Relaxed structures from a DFT study of an interstitial N2 molecule in amorphous InGaZnO4 (cooled at 3 K/ps)

They can include metastable forms and reference structures, such as a clean host or a free molecule. Learned potentials proposed many of the starting structures, and made any amorphous part.

A periodic cell (Ga24In24N2O96Zn24), relaxed in r2SCAN:
170
Lattice="12.7998 0 0 0 12.7998 0 0 0 12.7998" pbc="T T T"
O 6.915 11.275 0.023
N 8.247 1.667 0.113
In 1.607 2.402 0.068
N 8.589 0.633 0.242
O 4.12 6.356 0.314
O 1.669 11.842 0.333
O 6.408 8.609 0.362
O 9.642 10.38 0.593
O 11.534 12.279 0.694
O 1.875 4.618 0.882
In 9.836 6.433 0.858
Ga 3.473 7.991 0.948
O 4.744 3.538 0.997
O 11.374 7.696 0.984
O 1.659 8.028 1.073
O 12.611 1.95 1.17
O 9.074 4.513 1.239
O 11.792 4.827 1.202
O 4.562 10.756 1.237
In 3.337 12.507 1.345
Ga 3.671 4.939 1.405
O 5.282 0.526 1.526
O 12.622 9.807 1.486
Ga 0.266 11.556 1.465
Zn 9.634 12.193 1.694
O 2.501 1.572 1.798
O 6.534 6.112 1.807
Ga 6.289 11.723 1.756
In 10.811 3.08 1.909
Ga 5.374 2.252 2.14
Ga 0.542 5.075 2.182
Ga 7.56 4.69 2.284
Zn 6.783 8.278 2.334
In 10.568 9.197 2.289
O 7.137 2.863 2.408
O 8.845 7.87 2.399
O 10.171 1.126 2.514
O 4.33 8.145 2.582
O 7.744 12.636 2.595
Ga 0.761 8.562 2.657
O 6.454 10.32 3.044
In 0.879 1.511 3.131
O 0.54 6.638 3.125
O 3.45 5.167 3.196
O 0.366 12.161 3.208
O 10.08 11.022 3.261
O 0.633 3.707 3.439
In 4.21 10.073 3.404
O 3.259 11.956 3.491
In 8.506 1.702 3.698
O 4.718 2.551 3.816
O 11.999 8.769 3.828
O 1.991 9.46 3.8
O 10.127 3.272 4.026
O 7.83 5.012 4.083
In 4.64 6.618 4.097
In 8.107 11.24 4.104
Zn 2.661 3.654 4.195
Zn 8.457 7.02 4.214
O 10.371 6.297 4.343
O 6.478 7.674 4.332
In 11.176 12.534 4.302
Zn 3.968 0.777 4.367
Ga 11.995 7.026 4.418
Zn 6.223 3.75 4.486
O 12.311 1.378 4.741
O 2.302 1.76 4.736
Zn 11.997 3.198 4.881
In 1.448 11.316 4.97
O 9.141 0.102 5.07
O 7.272 2.352 5.269
Zn 1.819 8.316 5.446
O 8.24 9.711 5.414
In 9.536 4.707 5.454
O 5.335 5.134 5.476
O 4.676 10.035 5.506
O 5.459 12.789 5.551
O 3.386 7.263 5.705
O 0.365 7.049 5.857
O 12.188 11.53 5.891
In 6.361 8.928 6.013
O 2.143 4.19 6.076
O 11.925 4.536 6.213
Ga 5.947 1.589 6.34
O 8.481 6.456 6.315
Ga 0.801 5.37 6.445
O 2.747 12.347 6.388
Ga 4.425 11.575 6.519
Zn 4.049 4.254 6.624
O 1.389 9.837 6.556
Zn 6.668 5.876 6.676
In 2.278 1.653 6.844
O 4.35 2.376 6.819
Zn 8.657 0.526 6.855
Zn 12.215 9.764 6.974
Ga 9.009 9.96 7.081
O 10.462 8.932 7.274
O 5.678 7.505 7.439
O 9.502 4.002 7.509
Ga 3.85 7.252 7.458
Zn 12.034 12.651 7.513
Zn 9.732 7.163 7.613
O 7.146 1.369 7.697
O 0.496 1.198 7.849
O 8.563 11.577 7.76
O 7.453 9.288 7.896
O 10.168 0.942 8.104
O 3.826 5.498 8.117
Zn 11.546 4.724 8.162
O 4.961 11.051 8.222
O 6.454 4.875 8.324
O 0.703 5.548 8.321
Zn 1.858 9.814 8.484
Ga 9.897 2.617 8.712
O 11.4 11.27 8.747
Zn 8.252 4.829 8.81
O 3.098 8.267 8.778
O 0.102 8.979 8.804
O 2.299 2.791 8.91
O 10.971 6.391 8.901
Zn 6.833 10.948 8.92
Zn 2.223 4.746 9.071
O 4.486 0.746 9.284
O 8.489 6.752 9.327
In 6.754 7.918 9.309
Zn 12.797 7.129 9.377
O 11.437 3.265 9.458
Ga 5.067 5.109 9.542
In 9.592 12.172 9.531
In 6.618 1.8 9.574
Ga 3.979 11.813 9.626
In 0.383 2.193 9.68
O 2.236 11.29 9.72
Ga 11.543 9.74 9.842
O 8.486 3.026 9.904
Ga 3.613 2.149 10.03
O 5.088 3.321 10.026
O 7.441 12.471 10.058
O 5.459 6.739 10.474
O 3.226 5.311 10.631
Ga 9.937 6.862 10.556
O 6.627 9.575 10.616
In 3.305 7.441 10.687
O 9.73 10.29 10.659
O 11.31 8.092 10.842
O 1.16 7.132 11.148
Zn 1.136 11.806 11.232
O 10.464 0.055 11.302
O 0.682 3.715 11.339
O 4.766 11.538 11.293
O 0.396 0.93 11.36
O 12.441 10.42 11.451
O 6.264 1.508 11.617
O 10.239 5.337 11.598
Ga 6.338 12.502 11.562
O 3.296 2.024 11.786
Zn 1.666 5.349 11.846
In 8.777 3.805 11.906
O 6.86 4.57 11.926
Zn 5.346 3.168 12.043
Zn 11.773 4.233 11.992
O 8.64 7.365 12.045
O 3.766 8.872 12.112
In 8.209 9.455 12.1
Ga 10.781 11.158 12.093
Ga 5.273 9.971 12.319
Ga 11.62 1.091 12.441
O 10.573 2.686 12.483
In 6.331 6.516 12.541
In 0.01 8.435 12.459

A periodic cell (Ga24In24N2O96Zn24), relaxed in HSE06:
170
Lattice="12.7998 0 0 0 12.7998 0 0 0 12.7998" pbc="T T T"
O 6.909 11.279 0.021
N 8.225 1.694 0.109
In 1.595 2.397 0.071
N 8.56 0.67 0.251
O 4.126 6.348 0.335
O 6.416 8.608 0.347
O 1.67 11.844 0.351
O 9.637 10.38 0.589
O 11.533 12.282 0.698
In 9.802 6.462 0.847
O 1.883 4.615 0.888
O 4.754 3.533 1.002
O 11.359 7.695 0.969
Ga 3.469 7.98 0.956
O 1.659 8.045 1.071
O 12.602 1.951 1.164
O 9.082 4.533 1.229
O 11.797 4.803 1.217
O 4.561 10.761 1.235
Ga 3.675 4.927 1.413
In 3.328 12.499 1.374
O 12.616 9.804 1.483
Ga 0.261 11.553 1.47
O 5.269 0.522 1.552
Zn 9.641 12.197 1.7
O 2.473 1.554 1.795
O 6.578 6.125 1.783
Ga 6.288 11.728 1.752
In 10.796 3.078 1.902
Ga 5.374 2.25 2.149
Ga 0.545 5.061 2.181
Ga 7.574 4.692 2.279
Zn 6.791 8.27 2.328
In 10.572 9.199 2.278
O 7.13 2.874 2.428
O 8.859 7.877 2.404
O 10.138 1.151 2.497
O 4.317 8.148 2.593
O 7.743 12.632 2.595
Ga 0.759 8.563 2.654
O 6.454 10.325 3.034
In 0.87 1.504 3.132
O 0.53 6.633 3.104
O 3.47 5.169 3.198
O 0.369 12.152 3.214
O 10.087 11.021 3.263
O 0.645 3.699 3.438
In 4.221 10.071 3.403
O 3.264 11.938 3.493
In 8.505 1.701 3.706
O 4.703 2.545 3.815
O 11.991 8.755 3.807
O 1.979 9.459 3.804
O 10.117 3.281 4.024
O 7.833 5.01 4.077
In 4.625 6.625 4.116
In 8.113 11.239 4.085
Zn 2.652 3.651 4.199
Zn 8.458 7.006 4.214
O 6.468 7.668 4.338
In 11.175 12.518 4.316
Zn 3.951 0.775 4.374
O 10.374 6.297 4.375
Ga 11.996 7.019 4.401
Zn 6.223 3.743 4.479
O 12.277 1.379 4.699
O 2.279 1.749 4.751
Zn 11.99 3.204 4.861
In 1.443 11.301 4.972
O 9.14 0.096 5.067
O 7.258 2.335 5.263
Zn 1.814 8.315 5.449
O 8.21 9.742 5.415
In 9.534 4.705 5.452
O 5.335 5.13 5.469
O 4.691 10.038 5.497
O 5.441 12.794 5.558
O 3.399 7.286 5.718
O 0.372 7.034 5.83
O 12.196 11.546 5.896
In 6.356 8.925 6.007
O 2.156 4.215 6.066
O 11.941 4.522 6.216
Ga 5.939 1.583 6.344
O 8.484 6.434 6.323
Ga 0.801 5.368 6.442
O 2.743 12.329 6.375
Ga 4.423 11.569 6.512
Zn 4.052 4.251 6.625
O 1.377 9.836 6.557
Zn 6.658 5.88 6.672
O 4.338 2.366 6.816
Zn 8.652 0.513 6.864
In 2.288 1.624 6.85
Zn 12.204 9.777 6.988
Ga 8.993 9.961 7.072
O 10.446 8.939 7.24
O 5.683 7.514 7.442
O 9.51 3.991 7.498
Ga 3.861 7.253 7.467
Zn 12.04 12.658 7.53
Zn 9.738 7.171 7.607
O 7.135 1.374 7.701
O 8.573 11.568 7.777
O 0.528 1.184 7.873
O 7.445 9.281 7.882
O 10.157 0.938 8.116
O 3.841 5.5 8.117
Zn 11.558 4.724 8.16
O 4.958 11.066 8.217
O 6.462 4.894 8.329
O 0.714 5.561 8.314
Zn 1.856 9.808 8.488
Ga 9.902 2.617 8.711
Zn 8.263 4.834 8.787
O 3.101 8.261 8.784
O 0.095 8.985 8.808
O 11.403 11.268 8.755
O 2.299 2.798 8.923
O 10.972 6.387 8.897
Zn 6.834 10.939 8.922
Zn 2.235 4.752 9.056
O 4.473 0.748 9.302
O 8.5 6.759 9.325
In 6.77 7.913 9.305
O 11.457 3.247 9.428
Zn 12.796 7.134 9.381
Ga 5.076 5.118 9.542
In 9.601 12.166 9.538
In 6.625 1.801 9.577
Ga 3.977 11.813 9.624
In 0.397 2.199 9.689
O 2.241 11.284 9.729
O 8.495 3.034 9.902
Ga 11.553 9.748 9.859
Ga 3.619 2.163 10.038
O 5.097 3.328 10.024
O 7.451 12.471 10.053
O 5.468 6.746 10.471
O 3.231 5.335 10.621
Ga 9.947 6.865 10.55
O 6.663 9.564 10.6
In 3.302 7.45 10.685
O 9.745 10.291 10.665
O 11.32 8.09 10.836
O 1.166 7.135 11.161
Zn 1.14 11.804 11.246
O 10.459 0.048 11.309
O 4.785 11.509 11.273
O 0.386 0.934 11.356
O 0.673 3.718 11.352
O 12.441 10.414 11.467
Ga 6.341 12.489 11.543
O 6.248 1.492 11.598
O 10.239 5.344 11.595
O 3.276 2.061 11.785
Zn 1.684 5.339 11.843
In 8.785 3.831 11.891
O 6.871 4.58 11.932
Zn 5.362 3.167 12.045
Zn 11.768 4.232 12.029
O 8.652 7.382 12.034
O 3.783 8.85 12.12
In 8.212 9.459 12.09
Ga 10.782 11.159 12.1
Ga 5.271 9.97 12.336
Ga 11.613 1.093 12.439
O 10.557 2.685 12.48
In 6.316 6.517 12.538
In 0.007 8.422 12.463
